Relaxed structures: Fm-3m CaF2(110) on Pca21 Bi2MoO6(120)

5 cells of CaF2(110) on 1 of Bi2MoO6(120), with [001] along [001]; the film is strained by +1.8% and +0.9% in the plane and −1.3% along its normal. The learned potential PET-MAD placed the film on the substrate, for up to three pairs of terminations. DFT then relaxed up to 6 Å on each side of the interface, with the rest of the substrate held and the rest of the film rigid, and the same atoms of each slab alone.

The interface (32 Bi, 50 Ca, 100 F, 16 Mo and 96 O atoms), relaxed in r2SCAN+rVV10:
294
Lattice="5.4732 0 0 0 19.5393 0 0 0 51.2" pbc="T T F"
O 0.156 5.179 6.746
O 3.651 7.038 7.291
Mo 5.077 6.279 7.929
O 0.628 7.691 8.444
O 0.793 13.963 8.604
Bi 0.195 2.268 8.738
O 1.781 5.245 8.918
Bi 2.814 11.96 8.916
O 3.595 3.028 9.007
O 1.574 0.433 9.105
O 1.47 10.358 9.086
O 4.472 0.548 9.225
Bi 2.615 8.443 9.206
O 4.085 10.295 9.173
O 4.462 5.443 9.482
O 4.035 15.301 9.519
Bi 0.206 18.336 9.464
Mo 2.772 4.371 9.996
Mo 5.345 14.275 10.04
O 1.313 3.134 10.536
O 4.475 12.756 10.619
O 1.829 12.81 10.794
Bi 2.801 0.66 10.853
Bi 5.444 10.233 10.868
O 1.533 8.384 11.191
O 1.622 18.218 11.173
O 4.364 18.231 11.215
O 4.279 8.361 11.255
O 0.659 15.278 11.333
O 4.126 3.127 11.491
O 2.785 5.421 11.476
O 0.519 1.037 11.79
Bi 0.1 6.636 11.752
O 3.263 10.809 11.848
Bi 2.857 16.432 11.784
Mo 2.788 12.482 12.309
Mo 0.075 2.747 12.437
O 3.452 14.115 12.817
O 0.578 4.409 12.991
Bi 2.802 8.713 12.994
Bi 0.033 18.65 13.051
O 0.512 9.777 13.392
O 1.467 12.21 13.429
O 3.339 19.484 13.434
O 2.032 2.37 13.499
O 1.545 6.947 13.517
O 4.35 16.717 13.531
O 4.282 6.89 13.601
O 1.613 16.672 13.596
O 4.769 2.103 13.894
Bi 2.755 5.149 13.877
Bi 0.076 14.911 13.895
O 4.203 11.834 13.985
Mo 2.839 1.269 14.637
Mo 0.102 11.001 14.726
O 1.467 0.436 15.378
Bi 0.018 7.121 15.486
O 2.032 10.167 15.469
Bi 2.813 16.898 15.469
O 4.282 5.323 15.846
O 1.545 5.38 15.762
O 1.613 15.092 15.832
O 4.35 15.137 15.767
O 4.203 0.06 15.934
O 4.769 9.899 15.864
O 0.602 12.325 15.929
O 3.249 2.493 15.971
O 0.602 17.612 16.201
Bi 0.018 3.487 16.332
O 3.249 7.827 16.275
Bi 2.813 13.271 16.319
Mo 2.839 9.52 16.914
Mo 0.102 19.221 16.983
O 0.512 1.376 17.622
Bi 2.755 5.715 17.565
Bi 0.076 15.471 17.578
O 3.339 11.13 17.696
O 0.512 6.71 17.926
O 1.467 9.142 17.963
O 3.339 16.417 17.968
O 2.032 18.842 18.033
O 4.282 3.823 18.135
O 1.545 3.879 18.052
O 1.613 13.605 18.13
O 4.35 13.649 18.065
Bi 2.755 2.081 18.411
Bi 0.076 11.844 18.429
O 4.769 18.575 18.428
O 4.203 8.766 18.519
Mo 2.839 17.741 19.171
Mo 0.102 7.933 19.26
O 1.467 16.908 19.912
Bi 0.018 4.054 20.02
O 2.032 7.099 20.003
Bi 2.813 13.831 20.003
O 1.545 2.312 20.296
O 4.35 12.069 20.301
O 4.361 2.196 20.391
O 4.721 6.894 20.407
O 0.634 9.265 20.445
O 1.61 12.013 20.393
O 4.123 16.506 20.484
O 3.265 18.957 20.452
O 0.689 14.521 20.576
Bi 0.289 0.52 20.813
O 3.314 4.752 20.902
Bi 2.752 10.083 20.963
Mo 0.071 16.009 21.383
Mo 2.743 6.438 21.473
Bi 0.157 12.336 22.067
O 1.243 5.933 22.234
Bi 3.131 2.568 22.267
O 2.998 8.102 22.305
O 0.835 17.348 22.364
O 1.735 0.669 22.623
O 2.708 13.433 22.609
O 4.528 0.733 22.651
O 5.299 3.655 22.678
O 1.5 10.615 22.727
O 4.248 10.667 22.752
O 4.906 15.15 22.778
Bi 3.156 18.415 23.021
O 4.05 5.99 23.12
Bi 0.104 8.85 23.337
Mo 5.431 5.092 23.802
O 1.883 4.242 24.084
O 2.812 16.048 24.074
Mo 2.965 14.243 24.183
Bi 0.404 0.648 24.483
Bi 2.928 10.834 24.639
O 0.711 6.644 24.674
Bi 0.668 16.689 24.669
O 4.679 18.386 24.748
O 1.82 18.498 24.709
O 3.538 2.271 24.769
O 1.594 9.194 25.032
O 4.357 13.559 25.005
O 4.346 9.316 25.064
O 1.588 13.834 25.171
O 4.697 4.553 25.314
Bi 2.679 7.223 25.381
Mo 2.55 3.534 25.613
O 1.176 2.623 26.147
O 2.373 5.191 26.519
F 1.352 16.391 26.777
F 4.039 11.46 27.069
Ca 5.35 13.415 27.131
F 1.482 7.668 27.222
Ca 0.013 9.598 27.166
F 1.248 11.524 27.159
F 4.198 7.602 27.31
F 3.519 3.087 27.36
Ca 0.079 5.689 27.414
F 4.265 15.528 27.395
F 1.036 19.436 27.452
F 3.892 19.518 27.533
Ca 5.126 17.683 27.585
Ca 5.273 1.752 27.789
F 0.425 3.804 28.411
F 1.29 13.663 28.939
Ca 2.673 11.555 29.042
F 1.35 9.6 29.125
F 4.096 9.654 29.119
F 4.024 13.44 29.093
Ca 2.679 15.493 29.148
F 4.038 5.716 29.202
Ca 2.561 3.815 29.342
F 1.367 5.937 29.322
Ca 2.764 7.706 29.254
F 1.16 17.371 29.272
Ca 2.53 19.393 29.3
F 3.847 17.45 29.371
F 1.302 1.721 29.456
F 3.89 1.808 29.542
F 1.305 11.632 30.999
Ca 5.396 5.732 31.131
F 4.087 7.71 31.12
F 1.329 7.762 31.149
Ca 5.425 9.657 31.092
F 4.032 11.577 31.083
Ca 5.388 13.526 31.067
F 1.3 15.429 31.1
F 4.028 15.426 31.077
Ca 5.365 1.83 31.232
F 1.245 3.805 31.205
F 4.005 3.842 31.183
Ca 5.366 17.419 31.189
F 1.218 19.336 31.212
F 4.015 19.352 31.186
F 1.296 1.817 33.032
F 4.01 1.818 33.032
Ca 2.653 3.772 33.032
F 1.296 5.725 33.032
F 4.01 5.726 33.032
Ca 2.653 7.68 33.032
F 1.296 9.633 33.032
F 4.01 9.634 33.032
Ca 2.653 11.588 33.032
F 1.296 13.541 33.032
F 4.01 13.542 33.032
Ca 2.653 15.496 33.032
F 1.296 17.449 33.032
F 4.01 17.45 33.032
Ca 2.653 19.404 33.032
Ca 5.39 1.818 34.926
F 1.273 3.772 34.926
F 4.032 3.771 34.926
Ca 5.39 5.726 34.926
F 1.273 7.68 34.926
F 4.032 7.679 34.926
Ca 5.39 9.634 34.926
F 1.273 11.588 34.926
F 4.032 11.587 34.926
Ca 5.39 13.542 34.926
F 1.273 15.496 34.926
F 4.032 15.495 34.926
Ca 5.39 17.45 34.926
F 1.273 19.404 34.926
F 4.032 19.403 34.926
F 1.296 1.817 36.821
F 4.01 1.818 36.82
Ca 2.653 3.772 36.82
F 1.296 5.725 36.821
F 4.01 5.726 36.82
Ca 2.653 7.68 36.82
F 1.296 9.633 36.821
F 4.01 9.634 36.82
Ca 2.653 11.588 36.82
F 1.296 13.541 36.821
F 4.01 13.542 36.82
Ca 2.653 15.496 36.82
F 1.296 17.449 36.821
F 4.01 17.45 36.82
Ca 2.653 19.404 36.82
Ca 5.39 1.818 38.715
F 1.273 3.772 38.714
F 4.032 3.771 38.715
Ca 5.39 5.726 38.715
F 1.273 7.68 38.714
F 4.032 7.679 38.715
Ca 5.39 9.634 38.715
F 1.273 11.588 38.714
F 4.032 11.587 38.715
Ca 5.39 13.542 38.715
F 1.273 15.496 38.714
F 4.032 15.495 38.715
Ca 5.39 17.45 38.715
F 1.273 19.404 38.714
F 4.032 19.403 38.715
F 1.296 1.816 40.62
F 4.014 1.816 40.62
Ca 2.654 3.772 40.581
F 1.296 5.724 40.62
F 4.014 5.724 40.62
Ca 2.654 7.68 40.581
F 1.296 9.632 40.62
F 4.014 9.632 40.62
Ca 2.654 11.588 40.581
F 1.296 13.54 40.62
F 4.014 13.54 40.62
Ca 2.654 15.496 40.581
F 1.296 17.448 40.62
F 4.014 17.448 40.62
Ca 2.654 19.404 40.581
F 1.263 3.769 42.478
F 4.039 3.769 42.477
F 1.263 7.677 42.478
F 4.039 7.677 42.477
F 1.263 11.585 42.478
F 4.039 11.585 42.477
F 1.263 15.493 42.478
F 4.039 15.493 42.477
F 1.263 19.401 42.478
F 4.039 19.401 42.477
Ca 5.389 1.815 42.584
Ca 5.389 5.723 42.584
Ca 5.389 9.631 42.584
Ca 5.389 13.539 42.584
Ca 5.389 17.447 42.584
Ca 2.652 3.768 44.226
Ca 2.652 7.676 44.226
Ca 2.652 11.584 44.226
Ca 2.652 15.491 44.226
Ca 2.652 19.399 44.226
F 1.372 1.814 44.41
F 3.935 1.815 44.406
F 1.372 5.722 44.41
F 3.935 5.723 44.406
F 1.372 9.63 44.41
F 3.935 9.631 44.406
F 1.372 13.537 44.41
F 3.935 13.539 44.406
F 1.372 17.445 44.41
F 3.935 17.447 44.406

The strained slab of Fm-3m CaF2(110) alone (50 Ca and 100 F atoms), relaxed in r2SCAN+rVV10:
150
Lattice="5.4732 0 0 0 19.5393 0 0 0 30.24" pbc="T T F"
F 1.217 3.781 6.602
F 4.116 3.781 6.602
F 1.217 7.689 6.602
F 4.116 7.689 6.602
F 1.217 11.597 6.602
F 4.116 11.597 6.602
F 1.217 15.505 6.602
F 4.116 15.505 6.602
F 1.217 19.413 6.602
F 4.116 19.413 6.602
Ca 5.403 1.827 6.763
Ca 5.403 5.735 6.763
Ca 5.403 9.643 6.763
Ca 5.403 13.551 6.763
Ca 5.403 17.459 6.763
Ca 2.666 3.782 8.418
Ca 2.666 7.689 8.418
Ca 2.666 11.597 8.418
Ca 2.666 15.505 8.418
Ca 2.666 19.413 8.418
F 1.316 1.828 8.519
F 4.016 1.828 8.518
F 1.316 5.736 8.519
F 4.016 5.736 8.518
F 1.316 9.643 8.519
F 4.016 9.643 8.518
F 1.316 13.551 8.519
F 4.016 13.551 8.518
F 1.316 17.459 8.519
F 4.016 17.459 8.518
Ca 5.403 1.829 10.414
F 1.288 3.782 10.38
F 4.044 3.782 10.379
Ca 5.403 5.736 10.414
F 1.288 7.69 10.38
F 4.044 7.69 10.379
Ca 5.403 9.644 10.414
F 1.288 11.598 10.38
F 4.044 11.598 10.379
Ca 5.403 13.552 10.414
F 1.288 15.506 10.38
F 4.044 15.506 10.379
Ca 5.403 17.46 10.414
F 1.288 19.414 10.38
F 4.044 19.414 10.379
F 1.308 1.829 12.279
F 4.022 1.829 12.278
Ca 2.666 3.783 12.278
F 1.308 5.737 12.279
F 4.022 5.737 12.278
Ca 2.666 7.691 12.278
F 1.308 9.644 12.279
F 4.022 9.645 12.278
Ca 2.666 11.599 12.278
F 1.308 13.552 12.279
F 4.022 13.553 12.278
Ca 2.666 15.507 12.278
F 1.308 17.46 12.279
F 4.022 17.461 12.278
Ca 2.666 19.415 12.278
Ca 5.403 1.829 14.173
F 1.286 3.783 14.172
F 4.045 3.783 14.173
Ca 5.403 5.737 14.173
F 1.286 7.691 14.172
F 4.045 7.69 14.173
Ca 5.403 9.645 14.173
F 1.286 11.599 14.172
F 4.045 11.598 14.173
Ca 5.403 13.553 14.173
F 1.286 15.507 14.172
F 4.045 15.506 14.173
Ca 5.403 17.461 14.173
F 1.286 19.415 14.172
F 4.045 19.414 14.173
F 1.308 1.829 16.067
F 4.022 1.829 16.067
Ca 2.666 3.783 16.067
F 1.308 5.737 16.067
F 4.022 5.737 16.067
Ca 2.666 7.691 16.067
F 1.308 9.644 16.067
F 4.022 9.645 16.067
Ca 2.666 11.599 16.067
F 1.308 13.552 16.067
F 4.022 13.553 16.067
Ca 2.666 15.507 16.067
F 1.308 17.46 16.067
F 4.022 17.461 16.067
Ca 2.666 19.415 16.067
Ca 5.403 1.829 17.961
F 1.286 3.783 17.961
F 4.045 3.783 17.962
Ca 5.403 5.737 17.961
F 1.286 7.691 17.961
F 4.045 7.69 17.962
Ca 5.403 9.645 17.961
F 1.286 11.599 17.961
F 4.045 11.598 17.962
Ca 5.403 13.553 17.961
F 1.286 15.507 17.961
F 4.045 15.506 17.962
Ca 5.403 17.461 17.961
F 1.286 19.415 17.961
F 4.045 19.414 17.962
Ca 2.666 3.783 19.828
Ca 2.666 7.691 19.828
Ca 2.666 11.599 19.828
Ca 2.666 15.507 19.828
Ca 2.666 19.415 19.828
F 1.309 1.828 19.866
F 4.026 1.827 19.866
F 1.309 5.736 19.866
F 4.026 5.735 19.866
F 1.309 9.643 19.866
F 4.026 9.643 19.866
F 1.309 13.551 19.866
F 4.026 13.551 19.866
F 1.309 17.459 19.866
F 4.026 17.459 19.866
F 1.275 3.781 21.725
F 4.052 3.78 21.724
F 1.275 7.689 21.725
F 4.052 7.688 21.724
F 1.275 11.596 21.725
F 4.052 11.596 21.724
F 1.275 15.504 21.725
F 4.052 15.504 21.724
F 1.275 19.412 21.725
F 4.052 19.412 21.724
Ca 5.402 1.826 21.83
Ca 5.402 5.734 21.83
Ca 5.402 9.642 21.83
Ca 5.402 13.55 21.83
Ca 5.402 17.458 21.83
Ca 2.665 3.779 23.473
Ca 2.665 7.687 23.473
Ca 2.665 11.595 23.473
Ca 2.665 15.503 23.473
Ca 2.665 19.411 23.473
F 1.384 1.825 23.657
F 3.948 1.826 23.653
F 1.384 5.733 23.657
F 3.948 5.734 23.653
F 1.384 9.641 23.657
F 3.948 9.642 23.653
F 1.384 13.549 23.657
F 3.948 13.55 23.653
F 1.384 17.456 23.657
F 3.948 17.458 23.653

The interface (32 Bi, 50 Ca, 100 F, 16 Mo and 96 O atoms), relaxed in r2SCAN+rVV10:
294
Lattice="5.4732 0 0 0 19.5393 0 0 0 51.2" pbc="T T F"
O 0.053 4.756 6.751
O 3.949 7.05 6.944
Bi 0.393 9.632 7.416
Mo 5.235 6.16 7.684
O 0.997 7.616 7.663
Bi 0.252 2.236 8.64
O 0.563 13.895 8.624
O 1.814 5.393 8.836
O 1.804 10.002 8.83
O 3.712 3.267 8.895
O 4.542 9.585 9
O 1.604 0.465 9.068
O 4.474 0.601 9.153
O 4.536 5.757 9.309
Bi 2.831 8.184 9.405
Bi 0.222 18.354 9.417
O 3.888 15.178 9.716
Mo 2.758 4.421 9.919
Mo 5.296 14.213 10.121
O 1.367 3.258 10.415
Bi 2.857 0.572 10.865
O 1.827 13.014 10.858
Bi 5.406 10.252 10.972
O 4.615 12.747 10.981
O 1.609 18.23 11.116
O 4.365 18.286 11.133
O 1.493 8.42 11.203
O 4.227 8.393 11.322
O 0.664 15.398 11.283
O 4.144 3.149 11.435
O 2.952 5.499 11.359
O 0.559 1.127 11.696
Bi 2.798 16.29 11.714
Bi 0.072 6.602 11.796
O 3.229 10.775 11.752
Mo 2.772 12.544 12.209
Mo 0.07 2.737 12.41
O 0.607 4.431 12.921
O 3.346 14.204 12.859
Bi 2.738 8.821 13.022
Bi 0.043 18.538 13.011
O 0.512 9.777 13.359
O 1.467 12.21 13.396
O 3.339 19.484 13.401
O 2.032 2.37 13.466
O 1.545 6.947 13.484
O 4.35 16.717 13.498
O 4.282 6.89 13.568
O 1.613 16.672 13.563
Bi 2.755 5.149 13.844
O 4.769 2.103 13.861
Bi 0.076 14.911 13.861
O 4.203 11.834 13.952
Mo 2.839 1.269 14.604
Mo 0.102 11.001 14.693
O 1.467 0.436 15.345
O 2.032 10.167 15.435
Bi 2.813 16.898 15.435
Bi 0.018 7.121 15.453
O 1.545 5.38 15.729
O 4.35 15.137 15.734
O 4.282 5.323 15.812
O 4.769 9.899 15.831
O 1.613 15.092 15.799
O 4.203 0.06 15.901
O 3.249 2.493 15.938
O 0.602 12.325 15.896
O 3.249 7.827 16.242
O 0.602 17.612 16.168
Bi 0.018 3.487 16.299
Bi 2.813 13.271 16.286
Mo 2.839 9.52 16.881
Mo 0.102 19.221 16.95
Bi 2.755 5.715 17.532
Bi 0.076 15.471 17.545
O 0.512 1.376 17.589
O 3.339 11.13 17.663
O 0.512 6.71 17.893
O 1.467 9.142 17.93
O 3.339 16.417 17.935
O 1.545 3.879 18.018
O 4.35 13.649 18.032
O 2.032 18.842 18
O 4.282 3.823 18.102
O 1.613 13.605 18.097
Bi 2.755 2.081 18.378
Bi 0.076 11.844 18.396
O 4.769 18.575 18.395
O 4.203 8.766 18.486
Mo 2.839 17.741 19.138
Mo 0.102 7.933 19.227
O 1.467 16.908 19.879
Bi 0.018 4.054 19.987
O 2.032 7.099 19.97
Bi 2.813 13.831 19.97
O 4.319 2.22 20.256
O 1.545 2.312 20.263
O 4.35 12.069 20.268
O 4.737 6.889 20.382
O 0.629 9.255 20.442
O 1.581 12.029 20.386
O 4.17 16.415 20.423
O 3.33 18.911 20.434
Bi 0.158 0.374 20.638
O 3.321 4.775 20.849
Bi 2.723 10.163 20.956
O 0.823 14.607 21.019
Mo 2.765 6.438 21.432
Mo 0.01 16.144 21.575
Bi 2.965 2.452 22.039
Bi 0.096 12.404 22.088
O 0.592 17.772 22.147
O 1.297 5.949 22.279
O 3.113 8.06 22.3
O 1.675 0.637 22.405
O 4.433 0.73 22.382
O 3.078 13.342 22.496
O 0.019 3.63 22.642
O 1.523 10.605 22.763
O 4.294 10.634 22.765
O 4.675 15.542 22.97
Bi 2.772 18.105 22.968
O 4.081 5.901 23.133
Bi 0.061 8.86 23.207
O 2.175 15.935 23.733
Mo 5.468 5.032 23.791
Mo 2.738 14.247 24.026
Bi 0.195 0.858 24.086
O 1.994 4.205 24.181
O 3.553 2.023 24.684
Bi 2.912 10.816 24.691
O 1.357 13.352 24.682
O 1.618 18.68 24.709
O 4.337 18.747 24.678
O 0.755 6.452 24.785
O 1.599 9.101 25.028
O 4.3 9.142 25.015
O 4.022 13.873 25.145
O 4.718 4.33 25.277
Bi 2.783 7.304 25.285
Mo 2.707 3.485 25.619
Bi 2.973 0.195 25.945
O 1.409 2.404 26.166
O 2.587 4.857 26.77
F 1.545 11.276 26.989
F 4.299 11.299 26.963
Ca 0.156 13.355 26.99
Ca 0.168 9.422 27.11
F 4.354 7.378 27.229
F 1.649 7.477 27.211
F 1.569 15.211 27.227
F 3.792 2.612 27.275
Ca 0.255 5.481 27.391
F 4.415 15.257 27.444
Ca 0.254 16.994 27.491
F 1.471 18.98 27.646
F 4.424 18.968 27.611
Ca 0.193 1.464 27.872
F 0.612 3.536 28.45
Ca 2.912 11.307 29.017
F 1.552 9.366 29.078
F 4.309 9.393 29.067
F 4.299 13.14 29.08
F 1.529 13.179 29.06
Ca 2.937 15.07 29.135
F 4.273 5.467 29.187
Ca 2.979 7.467 29.227
Ca 2.84 3.572 29.272
F 1.589 5.678 29.292
F 1.613 17.024 29.322
F 4.32 17.081 29.344
F 1.71 1.409 29.455
F 4.255 1.404 29.527
Ca 2.965 18.959 29.486
F 4.287 3.516 31.137
Ca 0.196 5.444 31.119
F 4.343 7.413 31.091
F 1.593 7.464 31.145
Ca 0.22 9.37 31.087
F 1.587 11.27 31.058
F 4.301 11.257 31.072
Ca 0.198 13.18 31.055
F 1.569 15.092 31.122
F 4.309 15.096 31.11
Ca 0.22 1.534 31.245
F 1.547 3.508 31.177
Ca 0.212 17.027 31.192
F 1.538 19.022 31.223
F 4.369 19.019 31.25
F 1.592 1.495 33.038
F 4.305 1.496 33.037
Ca 2.949 3.45 33.037
F 1.592 5.403 33.038
F 4.305 5.404 33.037
Ca 2.949 7.358 33.037
F 1.592 9.311 33.038
F 4.305 9.312 33.037
Ca 2.949 11.266 33.037
F 1.592 13.219 33.038
F 4.305 13.22 33.037
Ca 2.949 15.174 33.037
F 1.592 17.127 33.038
F 4.305 17.127 33.037
Ca 2.949 19.081 33.037
Ca 0.212 1.496 34.932
F 1.569 3.45 34.931
F 4.328 3.449 34.932
Ca 0.212 5.404 34.932
F 1.569 7.358 34.931
F 4.328 7.357 34.932
Ca 0.212 9.312 34.932
F 1.569 11.266 34.931
F 4.328 11.265 34.932
Ca 0.212 13.22 34.932
F 1.569 15.174 34.931
F 4.328 15.173 34.932
Ca 0.212 17.127 34.932
F 1.569 19.081 34.931
F 4.328 19.081 34.932
F 1.592 1.495 36.826
F 4.305 1.496 36.826
Ca 2.949 3.45 36.826
F 1.592 5.403 36.826
F 4.305 5.404 36.826
Ca 2.949 7.358 36.826
F 1.592 9.311 36.826
F 4.305 9.312 36.826
Ca 2.949 11.266 36.826
F 1.592 13.219 36.826
F 4.305 13.22 36.826
Ca 2.949 15.174 36.826
F 1.592 17.127 36.826
F 4.305 17.127 36.826
Ca 2.949 19.081 36.826
Ca 0.212 1.496 38.72
F 1.569 3.45 38.72
F 4.328 3.449 38.721
Ca 0.212 5.404 38.72
F 1.569 7.358 38.72
F 4.328 7.357 38.721
Ca 0.212 9.312 38.72
F 1.569 11.266 38.72
F 4.328 11.265 38.721
Ca 0.212 13.22 38.72
F 1.569 15.174 38.72
F 4.328 15.173 38.721
Ca 0.212 17.127 38.72
F 1.569 19.081 38.72
F 4.328 19.081 38.721
F 1.592 1.494 40.625
F 4.309 1.494 40.625
Ca 2.949 3.45 40.586
F 1.592 5.402 40.625
F 4.309 5.402 40.625
Ca 2.949 7.358 40.586
F 1.592 9.31 40.625
F 4.309 9.31 40.625
Ca 2.949 11.265 40.586
F 1.592 13.218 40.625
F 4.309 13.218 40.625
Ca 2.949 15.173 40.586
F 1.592 17.126 40.625
F 4.309 17.125 40.625
Ca 2.949 19.081 40.586
F 1.558 3.447 42.484
F 4.335 3.447 42.483
F 1.558 7.355 42.484
F 4.335 7.355 42.483
F 1.558 11.263 42.484
F 4.335 11.263 42.483
F 1.558 15.171 42.484
F 4.335 15.171 42.483
F 1.558 19.079 42.484
F 4.335 19.078 42.483
Ca 0.212 1.493 42.589
Ca 0.212 5.401 42.589
Ca 0.212 9.309 42.589
Ca 0.212 13.216 42.589
Ca 0.212 17.124 42.589
Ca 2.948 3.446 44.232
Ca 2.948 7.354 44.232
Ca 2.948 11.261 44.232
Ca 2.948 15.169 44.232
Ca 2.948 19.077 44.232
F 1.667 1.492 44.415
F 4.231 1.493 44.412
F 1.667 5.399 44.415
F 4.231 5.401 44.412
F 1.667 9.307 44.415
F 4.231 9.309 44.412
F 1.667 13.215 44.415
F 4.231 13.216 44.412
F 1.667 17.123 44.415
F 4.231 17.124 44.412
